Relaxed structures: amorphous Ta64Si23Hf13 oxide

A learned potential made each cell by melting and quenching, and DFT then relaxed it at 0 K.

A cell of the glass, with its volume free (Hf4O72Si7Ta20), relaxed in r2SCAN+rVV10:
103
Lattice="10.9764 0 0 0 10.9764 0 0 0 10.9764" pbc="T T T"
O 7.95 0.89 0.019
O 10.025 3.412 0.163
O 8.526 5.457 0.228
O 6.676 8.982 0.16
O 10.703 0.276 0.273
O 5.881 6.227 0.456
Hf 8.962 10.345 0.719
O 5.727 2.661 0.826
Ta 7.418 7.198 0.826
O 10.966 5.799 0.977
Si 9.72 4.707 1.068
O 9.389 8.178 1.072
O 3.148 10.093 1.089
O 3.33 5.156 1.366
Ta 0.179 7.639 1.444
O 0.928 2.631 1.633
O 0.768 9.554 1.706
O 5.865 0.149 1.923
O 2.242 7.603 2.213
O 7.938 6.328 2.452
O 6.786 8.409 2.511
Ta 5.261 1.897 2.568
O 3.475 2.138 2.574
O 9.378 4.242 2.568
O 9.231 10.443 2.746
Ta 3.118 6.162 2.988
Ta 2.34 9.805 2.994
O 4.873 6.612 3.138
Ta 1.617 2.469 3.264
O 10.961 7.218 3.261
O 5.804 3.506 3.45
O 1.721 0.537 3.458
Hf 6.028 9.981 3.543
O 4.075 9.577 3.637
O 2.416 4.412 3.675
Hf 6.703 6.813 3.886
O 0.021 2.958 4.227
O 5.582 0.981 4.27
Ta 9.295 3.781 4.442
Si 9.205 10.197 4.354
O 1.577 8.967 4.526
O 8.162 2.344 4.603
Si 10.372 7.328 4.745
O 9.331 8.562 4.7
O 7.655 10.574 4.739
O 7.368 5.017 4.797
Si 6.055 4.062 4.948
O 2.559 6.494 4.927
O 9.785 5.819 5.021
O 6.319 8.347 5.104
O 4.79 5.071 5.251
O 10.14 0.06 5.375
O 2.556 2.811 5.488
Ta 2.942 4.665 5.642
Hf 6.908 1.2 5.892
O 6.06 3.003 6.143
O 0.339 7.275 6.1
Ta 2.264 8.208 6.191
O 9.69 3.831 6.362
O 4.118 7.963 6.383
O 5.594 10.72 6.632
O 2.458 10.038 6.758
O 0.596 1.657 6.901
O 1.351 4.767 6.855
Ta 5.751 8.934 6.914
Ta 10.359 5.446 7.043
O 8.34 0.825 7.261
Ta 10.146 0.375 7.365
O 3.774 3.988 7.393
O 8.728 6.436 7.426
O 10.144 9.443 7.444
Ta 1.993 2.665 7.515
O 7.544 8.777 7.486
O 3.049 1.217 8.049
O 6.483 4.948 7.981
O 2.052 7.791 8.036
Si 2.433 10.69 8.226
Si 5.209 3.94 8.264
Ta 9.064 8.241 8.467
O 5.605 2.419 8.637
O 9.771 4.58 8.701
O 10.754 6.927 8.761
O 5.247 8.777 8.767
O 0.925 10.653 8.851
O 10.123 1.512 9.034
O 1.272 3.133 9.184
Ta 8.056 5.165 9.163
Si 1.28 7.22 9.327
O 3.097 9.976 9.542
O 4.609 4.618 9.644
O 7.878 7.092 9.719
O 7.568 3.489 9.89
O 2.224 6.045 9.903
O 9.12 9.442 9.872
O 5.421 0.305 10.141
Ta 6.519 1.921 10.312
Ta 0.198 2.111 10.456
Ta 4.956 9.494 10.473
O 1.017 8.264 10.585
O 1.961 1.195 10.801
Ta 3.976 5.953 10.784
O 4.001 7.826 10.945
Ta 1.577 10.369 10.918

A cell of the glass, with its volume free (Hf4O72Si7Ta20), relaxed in r2SCAN+rVV10:
103
Lattice="11.0657 0 0 0 11.0657 0 0 0 11.0657" pbc="T T T"
O 7.012 0.925 0.04
Ta 4.865 3.581 0.418
O 7.949 9.453 0.38
Si 0.721 7.427 0.74
O 2.34 7.083 0.796
O 5.837 7.529 0.917
O 0.728 9.137 0.963
O 4.686 1.927 1.102
Si 8.08 4.425 1.394
Ta 4.091 6.809 1.353
O 6.731 3.497 1.484
O 4.431 4.964 1.638
O 11.059 6.465 1.825
Hf 6.506 1.433 2.016
O 9.416 3.93 2.081
O 7.794 5.899 2.098
O 3.883 8.814 2.245
O 6.28 10.491 2.248
O 1.464 0.167 2.501
O 8.311 1.353 2.818
O 0.747 3.34 2.778
Ta 2.389 9.775 3.21
Hf 10.68 4.871 3.335
O 3.554 6.528 3.273
O 3.038 2.117 3.377
Ta 5.462 9.455 3.465
Ta 1.165 1.784 3.661
O 6.443 7.899 3.676
O 3.956 10.809 3.74
O 5.679 2.024 3.752
Ta 7.55 6.29 3.919
O 1.404 8.303 3.888
O 5.897 5.328 4.034
Si 8.926 0.632 4.094
O 10.504 0.967 4.148
O 8.542 10.109 4.071
Si 4.25 2.226 4.424
O 8.649 4.82 4.507
O 1.171 5.72 4.472
O 8.982 7.507 4.505
Ta 2.534 6.912 4.722
O 3.722 8.709 4.942
O 4.074 3.699 5.145
Si 8.956 8.976 5.142
O 1.907 10.564 5.063
O 10.643 3.704 5.214
O 5.919 10.28 5.226
O 8.216 1.21 5.504
O 1.597 2.191 5.467
Ta 5.216 5.008 5.744
O 10.387 9.452 5.681
O 4.112 1.278 5.766
Hf 8.817 3.142 5.919
Ta 3.995 10.491 5.864
O 6.882 6.469 6.064
O 6.722 3.767 6.173
O 3.741 6.246 6.18
O 7.941 9.017 6.47
Ta 0.947 9.687 6.566
Ta 0.826 3.219 6.856
O 10.376 2.039 6.994
O 1.121 7.887 7.099
O 0.515 5.058 7.169
Hf 7.02 10.915 7.164
O 2.739 10.178 7.324
Ta 7.691 7.243 7.554
O 5.112 10.284 7.555
O 9.605 7.223 7.704
O 6.285 1.623 7.79
O 2.614 2.899 7.777
O 5.122 4.853 7.797
O 8.483 3.174 7.922
O 0.35 10.833 7.869
Ta 6.642 3.417 8.15
O 8.712 0.415 8.272
O 7.694 5.416 8.409
Ta 0.29 6.507 8.436
O 3.718 8.071 8.369
Ta 3.955 6.274 8.642
O 6.196 7.554 8.672
O 2.176 5.875 8.81
Ta 10.432 1.149 8.867
O 0.53 2.74 8.914
O 7.228 9.842 9.062
Ta 3.778 9.888 9.097
O 3.619 0.761 9.383
O 10.186 5.291 9.366
Ta 2.381 2.155 9.489
Si 8.664 5.603 9.743
O 5.911 3.503 9.912
O 2.078 9.595 9.924
O 8.245 7.135 10.14
O 10.293 10.253 10.11
O 0.355 7.355 10.198
Ta 8.286 10.982 10.299
O 1.065 0.78 10.382
O 9.447 1.537 10.401
O 4.39 6.114 10.433
O 5.027 9.404 10.384
Ta 6.729 8.367 10.51
O 3.114 3.445 10.591
Si 0.76 10.177 10.686
O 8.21 4.596 10.872

A cell of the glass, with its volume free (Hf4O72Si7Ta20), relaxed in r2SCAN+rVV10:
103
Lattice="11.5567 0 0 0 11.5567 0 0 0 11.5567" pbc="T T T"
O 1.58 4.845 0.087
O 5.053 8.031 0.235
O 7.175 9.8 0.169
O 11.128 0.06 0.329
O 8.497 0.611 0.3
O 3.069 2.154 0.31
Ta 10.099 1.719 0.428
Ta 4.54 3.388 0.629
O 9.292 6.186 0.648
Si 10.589 7.191 0.635
O 1.443 9.239 0.56
O 6.266 2.713 0.701
Ta 5.411 9.907 0.651
Ta 4.81 6.488 1.243
O 10.414 8.701 1.249
O 6.674 6.005 1.326
Si 1.564 5.66 1.493
O 0.191 6.525 1.534
O 2.785 6.772 1.469
O 5.809 11.22 2.005
O 10.201 1.985 2.205
Ta 2.318 9.137 2.225
O 4.185 9.379 2.211
O 4.557 4.343 2.322
Ta 8.128 5.657 2.549
O 9.208 4.169 2.734
O 1.634 4.59 2.674
O 1.962 10.795 2.797
O 4.824 6.855 3.163
O 8.886 7.041 3.498
O 6.883 9.052 3.634
O 6.869 4.968 3.788
O 2.17 8.144 3.845
Ta 5.555 10.531 3.766
Ta 9.98 2.855 4.04
O 1.778 1.975 4.249
Ta 4.955 4.831 4.183
O 4.128 0.036 4.308
Hf 1.917 3.894 4.54
O 3.161 5.616 4.487
O 11.394 3.82 4.59
Hf 2.184 0.184 4.685
O 10.258 1.078 4.71
Ta 3.739 7.55 4.779
Hf 8.343 8.535 4.773
O 6.833 11.475 4.796
O 4.155 3.359 4.856
O 4.649 9.15 4.941
O 9.589 10.029 4.851
O 0.528 10.669 4.893
O 8.684 3.318 5.331
Si 10.647 11.159 5.322
O 5.334 6.376 5.569
O 7.939 7.109 6.281
Si 7.151 11.119 6.335
O 1.698 4.476 6.522
O 2.939 7.324 6.497
O 7.568 9.552 6.525
Si 6.552 6.267 6.64
O 6.796 4.692 6.747
O 2.205 0.098 6.765
O 8.233 0.611 6.847
O 11.502 6.917 6.9
O 10.69 11.408 6.985
Ta 8.386 3.608 7.235
Ta 1.601 6.194 7.195
O 5.779 11.309 7.168
O 1.09 9.117 7.484
O 9.905 2.403 7.619
Si 9.602 0.825 7.706
O 6.203 7.153 7.966
O 9.734 8.484 8.054
O 9.086 4.984 8.215
Ta 7.788 8.23 8.265
Ta 1.92 10.651 8.26
O 7.294 2.654 8.451
Ta 11.487 8.079 8.649
O 3.639 10.011 8.587
O 4.12 1.162 8.684
Ta 5.172 11.222 8.927
O 1.382 6.7 8.986
O 6.991 9.808 9.097
O 9.292 0.416 9.233
O 1.764 3.45 9.525
O 1.816 0.541 9.649
O 0.474 9.772 9.636
O 8.26 7.148 9.701
O 6.56 0.692 9.954
Ta 2.927 2.03 9.968
O 10.928 4.911 10.126
O 4.798 2.942 10.219
O 7.015 4.631 10.232
Hf 8.928 5.313 10.24
Ta 6.943 2.792 10.345
O 9.54 9.772 10.547
Ta 8.128 10.965 10.462
Si 0.626 4.052 10.609
O 11.03 7.63 10.64
O 4.576 10.81 10.856
O 8.829 3.03 10.992
O 0.015 2.702 11.293
Ta 11.252 9.811 11.446
O 4.413 5.139 11.49

A cell of the glass, with its volume free (Hf4O67Si7Ta18), relaxed in r2SCAN+rVV10:
96
Lattice="11.0977 0 0 0 11.0977 0 0 0 11.0977" pbc="T T T"
O 3.187 2.009 0.102
O 2.047 6.452 0.073
O 6.27 8.208 0.062
O 0.649 1.413 0.202
O 8.351 2.556 0.163
Si 7.775 7.707 0.406
O 1.447 3.917 0.546
Ta 8.523 4.447 0.66
O 7.777 6.167 0.842
O 10.738 10.305 0.942
Si 2.286 5.206 1.061
O 7.752 0.075 1.208
O 3.881 4.781 1.21
O 6.662 3.933 1.252
O 4.908 0.76 1.623
Hf 6.73 1.758 1.562
O 8.373 8.572 1.622
O 2.27 10.617 1.591
O 9.814 4.367 1.927
Ta 0.577 0.403 2.166
O 10.324 1.714 2.459
Ta 5.232 4.591 2.514
O 1.838 5.713 2.521
Ta 7.884 10.048 2.72
Ta 3.435 0.376 2.847
O 2.012 1.652 2.836
O 5.994 6.24 2.852
O 5.862 2.906 3.225
O 6.342 9.163 3.448
O 7.113 0.818 3.467
Hf 10.362 3.303 3.615
O 3.377 9.955 3.925
O 3.945 4.659 3.972
O 9.207 10.263 3.96
O 0.53 10.795 3.962
O 8.759 4.327 4.284
O 0.92 4.053 4.382
Ta 2.231 5.371 4.35
O 8.163 7.376 4.387
Ta 6.098 7.487 4.358
O 4.205 1.332 4.46
O 4.263 7.507 4.551
Ta 5.978 1.574 4.847
O 1.651 7.117 4.878
O 9.972 1.94 5.083
Ta 8.562 5.827 5.325
Ta 10.341 0.18 5.357
O 6.527 5.737 5.486
Hf 2.832 8.798 5.463
O 10.379 6.119 5.842
O 6.213 0.037 5.947
O 6.498 3.002 5.954
O 6.257 8.397 6.241
O 2.222 5.378 6.42
O 0.929 8.652 6.54
O 8.826 10.821 6.459
O 3.027 10.515 6.598
O 0.463 0.366 6.785
O 2.343 2.371 6.765
Ta 0.79 6.863 6.905
O 3.776 7.934 7.019
Ta 6.135 4.472 7.23
O 8.268 5.173 7.197
Ta 7.274 10.098 7.194
O 4.333 3.99 7.277
Si 5.298 7.741 7.436
Ta 2.197 0.654 7.622
Ta 2.449 3.969 7.802
O 8.432 8.659 7.795
O 0.496 4.631 7.887
O 5.741 6.271 7.919
O 10.25 6.828 8.245
O 9.328 2.897 8.283
Ta 9.776 4.669 8.327
O 7.076 0.193 8.582
O 1.72 7.081 8.585
O 5.746 8.857 8.598
O 3.942 1.021 8.703
O 6.785 3.51 8.687
Si 9.495 8.131 8.876
O 1.682 2.709 9.199
O 3.112 5.021 9.3
O 10.599 9.204 9.334
O 1.547 11 9.284
Hf 7.908 1.873 9.384
O 9.545 0.657 9.63
Si 2.73 6.549 9.702
O 4.031 7.486 9.921
Si 5.125 8.636 10.124
O 9.458 4.901 10.154
O 8.669 7.734 10.184
Ta 10.983 10.833 10.225
Ta 4.426 0.808 10.456
O 6.097 1.622 10.607
O 4.473 10.02 10.609
Si 1.7 2.548 10.813

A cell of the glass, with its volume free (Hf4O72Si7Ta20), relaxed in r2SCAN+rVV10:
103
Lattice="10.9981 0 0 0 10.9981 0 0 0 10.9981" pbc="T T T"
O 3.993 4.924 0.089
Ta 10.902 6.633 0.108
O 4.366 10.799 0.141
O 0.863 8.403 0.348
O 1.552 10.824 0.348
O 9.105 1.388 0.447
Ta 6.152 8.898 0.36
O 7.256 10.631 0.372
O 3.661 2.561 0.698
Si 4.813 6.135 0.81
O 0.681 3.042 0.939
Ta 2.311 4.09 1.015
O 1.338 5.644 1.03
O 8.704 3.867 1.145
O 7.638 8.084 1.058
Ta 3.454 0.825 1.51
O 6.146 5.453 1.482
O 6.902 1.741 1.611
O 9.887 6.999 1.575
Ta 6.986 3.76 1.655
O 3.816 6.706 1.931
O 5.262 8.944 1.928
O 10.156 10.29 1.919
Hf 8.449 0.252 2.115
O 1.748 1.154 2.275
O 3.034 10.04 2.33
Ta 1.023 10.338 2.264
O 2.642 3.962 2.87
Hf 8.476 7.681 2.922
O 4.502 1.358 3.016
Hf 3.726 8.303 3.068
O 1.367 8.537 3.223
O 7.498 9.745 3.234
O 6.973 3.604 3.546
O 8.766 1.351 3.783
O 9.315 6.061 3.824
O 6.854 7.155 4.095
O 9.71 8.733 4.144
O 0.828 10.808 4.16
Si 2.119 3.751 4.41
O 5.001 9.289 4.497
Si 6.515 9.9 4.54
O 6.341 0.564 4.639
Si 4.847 1.265 4.597
O 0.687 4.468 4.553
O 3.561 7.193 4.749
O 2.042 2.19 4.754
Ta 7.82 2.53 4.864
Ta 0.388 8.767 4.888
O 9.135 3.767 5.19
O 5.364 2.632 5.348
Ta 10.225 5.413 5.272
O 3.724 0.499 5.411
O 3.233 4.418 5.428
O 0.451 7.007 5.395
Si 6.718 6.605 5.602
Ta 1.803 0.53 5.751
O 2.26 9.389 5.778
O 5.965 5.184 5.855
O 7.256 9.559 5.94
O 8.214 6.449 6.233
Ta 3.748 8.25 6.238
O 10.944 10.256 6.315
O 5.718 7.61 6.533
Ta 4.657 3.997 6.591
O 0.665 1.681 6.803
O 7.802 2.3 6.789
O 10.388 5.61 7.236
O 2.84 7.068 7.351
O 9.792 8.17 7.41
O 4.665 9.769 7.375
O 1.382 4.057 7.486
O 3.616 2.682 7.613
O 2.454 0.339 7.692
Ta 6.607 9.111 7.747
Ta 9.951 9.874 7.866
Si 7.557 3.207 8.108
O 5.95 3.415 8.143
Ta 8.942 6.398 8.156
Ta 1.709 2.248 8.306
O 4.108 5.021 8.299
O 8.137 10.303 8.26
O 8.139 4.688 8.368
Ta 2.204 5.489 8.36
O 7.353 7.602 8.487
Ta 3.994 10.764 9.094
O 0.137 9.932 9.3
O 5.631 1.156 9.392
O 0.135 2.132 9.423
O 8.226 2.367 9.359
O 2.746 9.39 9.533
O 5.721 9.561 9.453
O 3.099 1.444 9.626
O 1.309 6.511 9.556
Hf 4.383 3.197 9.661
O 2.31 3.835 9.756
O 9.623 7.149 9.755
Si 1.342 9.566 10.344
O 10.338 4.773 10.412
Ta 7.073 1.426 10.627
Ta 10.18 2.971 10.844
O 5.277 7.27 10.759
O 6.164 3.217 10.873

A cell of the glass, with its volume free (Hf4O72Si7Ta20), relaxed in r2SCAN+rVV10:
103
Lattice="11.4748 0 0 0 11.4748 0 0 0 11.4748" pbc="T T T"
O 1.571 3.202 0.206
O 7.176 3.306 0.221
Ta 8.12 10.863 0.235
O 10.241 7.233 0.314
Ta 1.962 5.092 0.44
Hf 2.971 1.949 0.591
O 2.125 6.996 0.807
Ta 6.965 5.029 0.977
O 9.13 9.402 1.038
Si 0.806 10.21 0.95
O 0.173 5.055 1.422
O 8.987 5.151 1.375
O 2.335 9.833 1.351
O 0.174 0.127 1.529
O 3.452 4.52 1.47
Si 10.133 8.262 1.561
O 6.783 10.582 1.673
O 0.136 8.948 1.775
O 8.937 0.402 2.069
O 10.632 2.475 2.188
O 6.591 6.44 2.341
Ta 2.526 8.126 2.279
Si 10.49 0.857 2.443
O 4.355 7.776 2.351
O 3.474 2.017 2.496
O 6.157 3.912 2.572
Ta 10.311 4.291 2.551
O 9.826 7.649 3.026
Ta 3.941 3.734 3.224
Si 5.324 6.833 3.282
Ta 7.378 11.201 3.323
O 1.663 6.769 3.413
O 8.727 3.969 3.684
O 4.448 5.557 3.734
O 2.226 4.114 3.934
O 2.785 9.19 3.926
O 10.704 0.525 3.974
O 7.33 1.558 4.063
O 11.239 4.983 4.067
O 8.268 9.837 4.207
Ta 6.996 3.609 4.309
Si 1.335 5.433 4.273
O 5.713 11.145 4.261
O 5.07 2.878 4.573
O 5.687 7.56 4.721
Hf 9.521 8.408 4.843
O 6.709 5.146 5.379
Ta 5.731 1.081 5.58
O 1.618 11.208 5.598
Ta 2.651 9.728 5.673
O 10.64 9.7 5.714
O 1.603 5.761 5.837
Hf 11.12 0.138 5.867
O 8.358 7.135 5.851
O 0.527 2.114 6.139
O 6.945 2.633 6.228
O 4.013 1.228 6.303
Ta 6.388 6.834 6.365
O 10.866 7.022 6.353
O 9.261 0.933 6.459
O 1.695 8.346 6.465
O 9.166 4.024 6.578
O 4.213 10.127 6.565
Si 0.98 6.949 6.732
O 6.274 0.158 7.064
Hf 9.38 5.866 7.176
O 6.671 8.599 7.223
Ta 8.544 2.376 7.277
O 5.184 6.229 7.725
Ta 0.852 2.24 7.901
O 0.168 0.202 7.977
Ta 4.115 0.17 7.96
O 7.585 6.131 8.002
O 10.362 2.62 8.277
O 1.288 4.051 8.277
O 1.273 6.655 8.287
O 2.495 1.362 8.431
O 2.584 10.385 8.515
O 5.124 1.454 8.941
O 9.96 5.871 9.041
Ta 6.463 9.272 8.964
O 8.159 2.042 9.163
O 6.258 3.935 9.17
Si 1.484 5.357 9.198
O 5.036 10.361 9.199
Ta 6.224 5.787 9.407
Ta 1.349 11.277 9.572
O 5.989 7.749 9.842
O 0.355 1.609 9.981
Ta 9.984 2.053 10.112
O 2.804 5.281 10.142
O 7.897 9.864 10.069
Ta 6.169 2.29 10.305
O 0.43 5.418 10.453
O 7.942 5.756 10.679
O 0.486 10.098 10.824
Ta 9.929 5.6 10.917
O 2.499 0.364 10.979
O 9.556 0.485 11.04
O 9.95 3.629 11.035
O 6.848 0.674 11.075
O 4.612 2.576 11.268
O 5.59 5.527 11.27
